Relaxed surfaces of Ti2WPd (Fm-3m)

Miller indices refer to the conventional cell with roughly a = 6.3 Å. A slab's termination, or an adsorbate's site, needn't be the most stable one. Unless it was free, the lattice is the bulk crystal's, which may come from another functional.

A (110) slab (4 Pd, 8 Ti and 4 W atoms), relaxed in r2SCAN:
16
Lattice="4.4402 0 0 0 6.2794 0 0 0 21.4003" pbc="T T F"
W 0 0 7.443
Ti 2.22 1.546 7.438
Pd 0 3.14 7.426
Ti 2.22 4.734 7.438
Ti 0 1.551 9.549
Ti 0 4.729 9.549
Pd 2.22 0 9.635
W 2.22 3.14 9.555
W 0 0 11.846
Pd 0 3.14 11.766
Ti 2.22 1.589 11.852
Ti 2.22 4.69 11.852
Pd 2.22 0 13.975
Ti 0 1.594 13.963
W 2.22 3.14 13.957
Ti 0 4.685 13.963

A (110) slab with F added as an adsorbate (1 F, 8 Pd, 16 Ti and 8 W atoms), relaxed in r2SCAN with the first 16 atoms held:
33
Lattice="4.4402 6.2794 0 -4.4402 6.2794 0 0 0 21.4003" pbc="T T F"
W 0 0 6.193
Pd 0 3.14 6.176
Ti -2.22 4.734 6.188
Ti 2.22 4.734 6.188
W 0 6.279 6.193
Ti -2.22 7.825 6.188
Ti 2.22 7.825 6.188
Pd 0 9.419 6.176
Ti 0 1.551 8.299
W -2.22 3.14 8.305
W 2.22 3.14 8.305
Ti 0 4.729 8.299
Ti 0 7.83 8.299
Ti 0 11.008 8.299
Pd -2.22 6.279 8.385
Pd 2.22 6.279 8.385
Pd -0.002 3.14 10.538
Pd 0.007 9.419 10.51
Ti -2.23 4.692 10.588
Ti 2.216 4.694 10.611
W -0.007 6.271 10.595
W 4.433 6.287 10.595
Ti -2.224 7.865 10.611
Ti 2.21 7.867 10.588
Pd -2.208 6.271 12.718
Pd 2.232 6.287 12.718
Ti 0.012 7.856 12.716
W -2.094 9.419 12.664
W 2.165 9.419 12.698
Ti 0.012 10.983 12.716
Ti -0.047 1.581 12.751
Ti -0.047 4.698 12.751
F 0.632 3.14 14.035

A (110) slab with F added as an adsorbate (1 F, 8 Pd, 16 Ti and 8 W atoms), relaxed in r2SCAN with the first 16 atoms held:
33
Lattice="4.4402 6.2794 0 -4.4402 6.2794 0 0 0 21.4003" pbc="T T F"
W 0 0 6.193
Pd 0 3.14 6.176
Ti -2.22 4.734 6.188
Ti 2.22 4.734 6.188
W 0 6.279 6.193
Ti -2.22 7.825 6.188
Ti 2.22 7.825 6.188
Pd 0 9.419 6.176
Ti 0 1.551 8.299
W -2.22 3.14 8.305
W 2.22 3.14 8.305
Ti 0 4.729 8.299
Ti 0 7.83 8.299
Ti 0 11.008 8.299
Pd -2.22 6.279 8.385
Pd 2.22 6.279 8.385
W 0 -0.001 10.592
Pd -0.07 3.138 10.551
Ti 2.22 4.656 10.591
Ti -2.22 4.751 10.585
W 0 6.278 10.592
Ti 2.22 7.806 10.586
Ti -2.22 7.901 10.592
Pd 0.07 9.418 10.551
Ti 0.022 1.583 12.716
W 2.22 3.139 12.699
Ti 0.022 4.694 12.716
Pd -2.22 6.279 12.707
Pd 2.22 6.277 12.707
Ti -0.022 7.862 12.716
Ti -0.022 10.973 12.716
W 2.22 9.418 12.962
F 2.22 9.417 14.85
